Relaxed structures from a DFT study of EtI adsorbed on amorphous Si3N4 with 4.3 NH2 and 4.3 NH per nm²

They can include metastable forms and reference structures, such as a clean host or a free molecule. Learned potentials proposed many of the starting structures, and made any amorphous part.

A slab (C2H33IN46Si31), relaxed in r2SCAN+rVV10 with the first 39 atoms held:
113
Lattice="10.7284 0 0 0.5929 10.8538 0 0 0 30" pbc="T T F"
H 2.188 4.547 5
H 5.754 2.33 5.18
H 10.494 4.261 5.169
H 3.997 7.335 5.398
H 6.981 8.052 5.417
H 3.483 2.948 5.589
H 6.258 10.457 5.727
H 5.228 4.859 5.786
Si 1.007 4.577 5.898
H 1.956 8.568 6.009
H 10.335 1.802 6.179
N 3.734 6.919 6.282
Si 5.192 1.868 6.478
N 3.711 2.662 6.536
N 8.811 6.255 6.483
H 2.967 10.382 6.474
N 5.474 0.144 6.553
H 8.732 0.884 6.606
H 11.187 8.916 6.608
N 0.959 6.191 6.706
Si 7.428 7.49 6.714
N 8.138 0.096 6.828
Si 4.791 5.75 6.882
Si 2.231 7.385 6.867
N 10.335 8.554 7.019
N 1.193 3.546 7.276
Si 10.277 6.88 7.401
N 3.258 10.443 7.433
Si 10.619 2.415 7.501
N 6.178 6.616 7.522
Si 6.697 0.455 7.707
N 6.376 2.136 7.84
Si 2.889 3.427 7.774
Si 9.291 9.658 7.783
Si 8.696 4.95 7.914
N 7.897 8.588 7.904
N 9.094 3.269 7.985
N 3.942 4.813 8.137
N 2.371 7.853 8.543
Si 2.263 0.795 8.617
N 0.542 1.14 8.562
Si 3.486 9.26 8.628
Si 7.495 3.029 8.839
N 9.799 5.965 8.786
N 7.274 4.742 8.892
N 3.077 2.264 9.001
N 4.98 8.624 8.994
Si 6.637 8.919 9.038
Si 6.423 6.2 9.217
N 7.102 10.531 9.342
N 9.646 10.527 9.311
Si 3.917 5.095 9.822
N 3.427 10.557 9.808
Si 10.524 0.273 9.896
Si 1.966 7.065 10.101
N 7.024 7.595 10.108
N 5.01 6.28 10.246
N 2.292 5.342 10.269
Si 10.036 5.742 10.445
N 7.784 2.459 10.458
Si 8.426 10.339 10.505
Si 3.653 2.448 10.627
N 4.636 3.793 10.603
Si 4.711 7.943 10.612
N 0.965 9.684 10.604
N 10.525 4.109 10.809
N 0.384 7.049 10.762
N 3.038 7.994 11.138
N 4.739 1.267 11.239
N 10.479 1.358 11.271
Si 9.428 2.777 11.274
Si 4.378 10.706 11.265
Si 1.454 4.259 11.391
Si 10.641 8.575 11.414
N 8.967 8.863 11.357
Si 6.448 1.771 11.546
H 5.059 4.053 11.487
N 8.725 6.023 11.51
Si 7.927 7.513 11.544
N 2.226 2.702 11.591
N 5.252 9.275 11.595
Si 2.146 9.371 11.828
N 7.38 0.382 11.891
Si 1.266 1.401 12.231
H 8.59 5.321 12.232
N 2.94 10.835 12.314
H 5.829 9.13 12.416
H 7.885 10.686 12.733
N 6.208 2.8 12.887
N 9.001 3.234 12.894
N 0.864 8.81 12.87
N 1.533 4.969 12.961
N 7.074 7.678 13.046
H 6.829 3.556 13.129
H 1.014 5.825 13.1
H 5.3 2.873 13.316
H 6.489 6.903 13.345
H 8.486 2.536 13.418
H 9.845 3.441 13.42
H 3.389 6.987 13.533
H 0.976 8.118 13.597
H 1.384 4.329 13.731
N 0.778 1.824 13.836
H 7.679 7.921 13.822
H 10.71 1.295 14.17
H 1.526 1.72 14.512
C 3.478 7.086 14.613
H 4.986 8.631 14.639
H 3.322 9.206 14.733
H 2.535 6.811 15.081
C 4.007 8.419 15.071
I 4.796 5.444 15.169
H 4.085 8.473 16.157

A slab (C2H33IN46Si31), relaxed in r2SCAN+rVV10 with the first 39 atoms held:
113
Lattice="10.7284 0 0 0.5929 10.8538 0 0 0 30" pbc="T T F"
H 2.188 4.547 5
H 5.754 2.33 5.18
H 10.494 4.261 5.169
H 3.997 7.335 5.398
H 6.981 8.052 5.417
H 3.483 2.948 5.589
H 6.258 10.457 5.727
H 5.228 4.859 5.786
Si 1.007 4.577 5.898
H 1.956 8.568 6.009
H 10.335 1.802 6.179
N 3.734 6.919 6.282
Si 5.192 1.868 6.478
N 3.711 2.662 6.536
N 8.811 6.255 6.483
H 2.967 10.382 6.474
N 5.474 0.144 6.553
H 8.732 0.884 6.606
H 11.187 8.916 6.608
N 0.959 6.191 6.706
Si 7.428 7.49 6.714
N 8.138 0.096 6.828
Si 4.791 5.75 6.882
Si 2.231 7.385 6.867
N 10.335 8.554 7.019
N 1.193 3.546 7.276
Si 10.277 6.88 7.401
N 3.258 10.443 7.433
Si 10.619 2.415 7.501
N 6.178 6.616 7.522
Si 6.697 0.455 7.707
N 6.376 2.136 7.84
Si 2.889 3.427 7.774
Si 9.291 9.658 7.783
Si 8.696 4.95 7.914
N 7.897 8.588 7.904
N 9.094 3.269 7.985
N 3.942 4.813 8.137
N 2.371 7.853 8.543
Si 2.26 0.794 8.616
N 0.537 1.137 8.562
Si 3.486 9.26 8.628
Si 7.496 3.029 8.838
N 9.804 5.959 8.787
N 7.274 4.74 8.89
N 3.075 2.26 8.996
N 4.98 8.626 8.998
Si 6.639 8.916 9.039
Si 6.425 6.199 9.216
N 7.099 10.53 9.343
N 9.64 10.523 9.317
Si 3.917 5.1 9.822
N 3.424 10.557 9.809
Si 10.521 0.27 9.896
Si 1.961 7.068 10.099
N 7.039 7.589 10.098
N 5.013 6.284 10.247
N 2.29 5.348 10.265
Si 10.037 5.74 10.45
N 7.789 2.461 10.459
Si 8.419 10.342 10.512
Si 3.654 2.45 10.618
N 4.631 3.795 10.595
Si 4.704 7.944 10.614
N 0.958 9.68 10.603
N 10.531 4.112 10.836
N 11.106 7.055 10.764
N 3.034 7.993 11.138
N 4.742 1.271 11.23
N 10.481 1.353 11.273
Si 9.434 2.773 11.278
Si 4.381 10.709 11.262
Si 1.47 4.264 11.396
Si 10.632 8.578 11.422
N 8.954 8.866 11.379
Si 6.446 1.78 11.542
H 5.076 4.021 11.479
N 8.718 6.014 11.505
Si 7.92 7.505 11.545
N 2.225 2.697 11.579
N 5.258 9.278 11.586
Si 2.143 9.368 11.82
N 7.38 0.394 11.901
Si 1.271 1.402 12.222
H 8.6 5.329 12.243
N 2.938 10.83 12.309
H 5.775 9.13 12.445
H 7.818 10.672 12.717
N 6.184 2.877 12.828
N 9.006 3.187 12.915
N 0.863 8.818 12.874
N 1.617 4.986 12.955
N 7.038 7.622 13.032
H 1.276 5.931 13.056
H 6.918 3.459 13.199
H 6.473 6.832 13.314
H 8.569 2.418 13.413
H 5.388 2.753 13.433
H 9.855 3.41 13.426
H 0.977 8.13 13.603
H 1.355 4.413 13.745
N 0.808 1.844 13.834
H 7.553 7.969 13.83
H 4.153 8.189 13.929
H 10.793 1.275 14.222
H 1.59 1.822 14.479
H 2.926 10.195 14.735
C 3.889 8.267 14.984
H 2.972 7.689 15.144
I 4.829 0.076 15.177
C 3.64 9.698 15.387
H 4.681 7.806 15.577
H 3.366 9.809 16.433

A slab (C2H33IN46Si31), relaxed in r2SCAN+rVV10 with the first 39 atoms held:
113
Lattice="10.7284 0 0 0.5929 10.8538 0 0 0 30" pbc="T T F"
H 2.188 4.547 5
H 5.754 2.33 5.18
H 10.494 4.261 5.169
H 3.997 7.335 5.398
H 6.981 8.052 5.417
H 3.483 2.948 5.589
H 6.258 10.457 5.727
H 5.228 4.859 5.786
Si 1.007 4.577 5.898
H 1.956 8.568 6.009
H 10.335 1.802 6.179
N 3.734 6.919 6.282
Si 5.192 1.868 6.478
N 3.711 2.662 6.536
N 8.811 6.255 6.483
H 2.967 10.382 6.474
N 5.474 0.144 6.553
H 8.732 0.884 6.606
H 11.187 8.916 6.608
N 0.959 6.191 6.706
Si 7.428 7.49 6.714
N 8.138 0.096 6.828
Si 4.791 5.75 6.882
Si 2.231 7.385 6.867
N 10.335 8.554 7.019
N 1.193 3.546 7.276
Si 10.277 6.88 7.401
N 3.258 10.443 7.433
Si 10.619 2.415 7.501
N 6.178 6.616 7.522
Si 6.697 0.455 7.707
N 6.376 2.136 7.84
Si 2.889 3.427 7.774
Si 9.291 9.658 7.783
Si 8.696 4.95 7.914
N 7.897 8.588 7.904
N 9.094 3.269 7.985
N 3.942 4.813 8.137
N 2.371 7.853 8.543
Si 2.264 0.795 8.617
N 0.542 1.14 8.561
Si 3.486 9.26 8.628
Si 7.495 3.029 8.839
N 9.799 5.965 8.786
N 7.274 4.742 8.892
N 3.077 2.264 9.001
N 4.98 8.624 8.995
Si 6.638 8.919 9.037
Si 6.423 6.2 9.217
N 7.102 10.531 9.342
N 9.645 10.527 9.311
Si 3.917 5.095 9.822
N 3.428 10.557 9.808
Si 10.524 0.273 9.896
Si 1.966 7.065 10.101
N 7.025 7.595 10.107
N 5.01 6.281 10.247
N 2.292 5.343 10.269
Si 10.036 5.742 10.445
N 7.785 2.46 10.459
Si 8.426 10.339 10.505
Si 3.653 2.449 10.627
N 4.636 3.794 10.605
Si 4.711 7.943 10.613
N 0.965 9.684 10.603
N 10.526 4.109 10.808
N 0.384 7.05 10.762
N 3.038 7.994 11.138
N 4.74 1.267 11.239
N 10.479 1.359 11.27
Si 9.429 2.777 11.273
Si 4.378 10.706 11.265
Si 1.454 4.259 11.391
Si 10.641 8.576 11.413
N 8.967 8.863 11.358
Si 6.448 1.771 11.547
H 5.056 4.055 11.488
N 8.725 6.023 11.509
Si 7.927 7.513 11.544
N 2.226 2.702 11.592
N 5.252 9.275 11.595
Si 2.146 9.371 11.827
N 7.381 0.383 11.891
Si 1.266 1.401 12.23
H 8.588 5.32 12.229
N 2.941 10.835 12.314
H 5.826 9.13 12.419
H 7.885 10.687 12.732
N 6.209 2.799 12.89
N 9.003 3.234 12.894
N 0.863 8.812 12.87
N 1.533 4.971 12.96
N 7.073 7.675 13.046
H 6.831 3.553 13.13
H 1.014 5.827 13.098
H 5.3 2.874 13.317
H 6.488 6.899 13.342
H 8.492 2.534 13.421
H 9.846 3.445 13.419
H 3.37 7.004 13.533
H 0.975 8.123 13.599
H 1.389 4.333 13.732
N 0.777 1.822 13.837
H 7.678 7.914 13.822
H 10.709 1.292 14.169
H 1.525 1.715 14.512
C 3.467 7.103 14.612
H 4.984 8.637 14.624
H 3.326 9.224 14.732
H 2.527 6.834 15.088
C 4.008 8.433 15.066
I 4.779 5.452 15.157
H 4.096 8.487 16.151

A slab (C2H33IN46Si31), relaxed in r2SCAN+rVV10 with the first 39 atoms held:
113
Lattice="10.7284 0 0 0.5929 10.8538 0 0 0 30" pbc="T T F"
H 2.188 4.547 5
H 5.754 2.33 5.18
H 10.494 4.261 5.169
H 3.997 7.335 5.398
H 6.981 8.052 5.417
H 3.483 2.948 5.589
H 6.258 10.457 5.727
H 5.228 4.859 5.786
Si 1.007 4.577 5.898
H 1.956 8.568 6.009
H 10.335 1.802 6.179
N 3.734 6.919 6.282
Si 5.192 1.868 6.478
N 3.711 2.662 6.536
N 8.811 6.255 6.483
H 2.967 10.382 6.474
N 5.474 0.144 6.553
H 8.732 0.884 6.606
H 11.187 8.916 6.608
N 0.959 6.191 6.706
Si 7.428 7.49 6.714
N 8.138 0.096 6.828
Si 4.791 5.75 6.882
Si 2.231 7.385 6.867
N 10.335 8.554 7.019
N 1.193 3.546 7.276
Si 10.277 6.88 7.401
N 3.258 10.443 7.433
Si 10.619 2.415 7.501
N 6.178 6.616 7.522
Si 6.697 0.455 7.707
N 6.376 2.136 7.84
Si 2.889 3.427 7.774
Si 9.291 9.658 7.783
Si 8.696 4.95 7.914
N 7.897 8.588 7.904
N 9.094 3.269 7.985
N 3.942 4.813 8.137
N 2.371 7.853 8.543
Si 2.263 0.795 8.617
N 0.54 1.138 8.561
Si 3.486 9.261 8.629
Si 7.497 3.028 8.837
N 9.799 5.965 8.786
N 7.275 4.741 8.894
N 3.075 2.263 8.999
N 4.98 8.624 8.997
Si 6.638 8.919 9.038
Si 6.423 6.199 9.217
N 7.103 10.531 9.343
N 9.647 10.524 9.313
Si 3.919 5.095 9.824
N 3.429 10.558 9.807
Si 10.529 0.267 9.897
Si 1.965 7.067 10.101
N 7.031 7.592 10.103
N 2.293 5.344 10.27
N 5.012 6.283 10.251
Si 10.035 5.74 10.445
N 7.789 2.453 10.454
Si 8.427 10.341 10.506
Si 3.653 2.45 10.625
N 4.634 3.792 10.597
Si 4.704 7.945 10.614
N 0.968 9.678 10.604
N 10.519 4.105 10.805
N 11.11 7.049 10.76
N 3.036 7.993 11.142
N 4.74 1.268 11.24
N 10.486 1.351 11.272
Si 9.434 2.767 11.271
Si 4.375 10.707 11.266
Si 1.45 4.259 11.384
Si 10.641 8.575 11.417
N 8.966 8.864 11.362
Si 6.449 1.772 11.538
H 5.106 4.003 11.472
N 8.729 6.024 11.516
Si 7.928 7.514 11.539
N 2.225 2.706 11.587
N 5.253 9.276 11.594
Si 2.145 9.369 11.836
N 7.381 0.384 11.897
Si 1.273 1.405 12.235
H 8.577 5.32 12.23
N 2.94 10.833 12.314
H 5.817 9.139 12.426
H 7.859 10.669 12.724
N 6.2 2.886 12.811
N 9.015 3.195 12.908
N 1.516 4.988 12.946
N 0.859 8.814 12.872
H 1.071 5.889 13.048
N 7.063 7.676 13.038
H 6.974 3.425 13.173
H 6.412 6.938 13.274
H 8.608 2.417 13.418
H 9.873 3.425 13.404
H 3.869 5.143 13.375
H 5.469 2.715 13.486
H 0.965 8.148 13.623
H 1.311 4.386 13.734
N 0.802 1.864 13.833
H 7.663 7.84 13.837
H 4.209 7.55 13.975
H 5.478 5.333 14.156
H 0.107 1.258 14.252
C 4.402 5.449 14.272
H 1.593 1.921 14.467
C 3.973 6.812 14.749
H 2.895 6.839 14.909
I 3.893 3.892 15.707
H 4.472 7.105 15.673
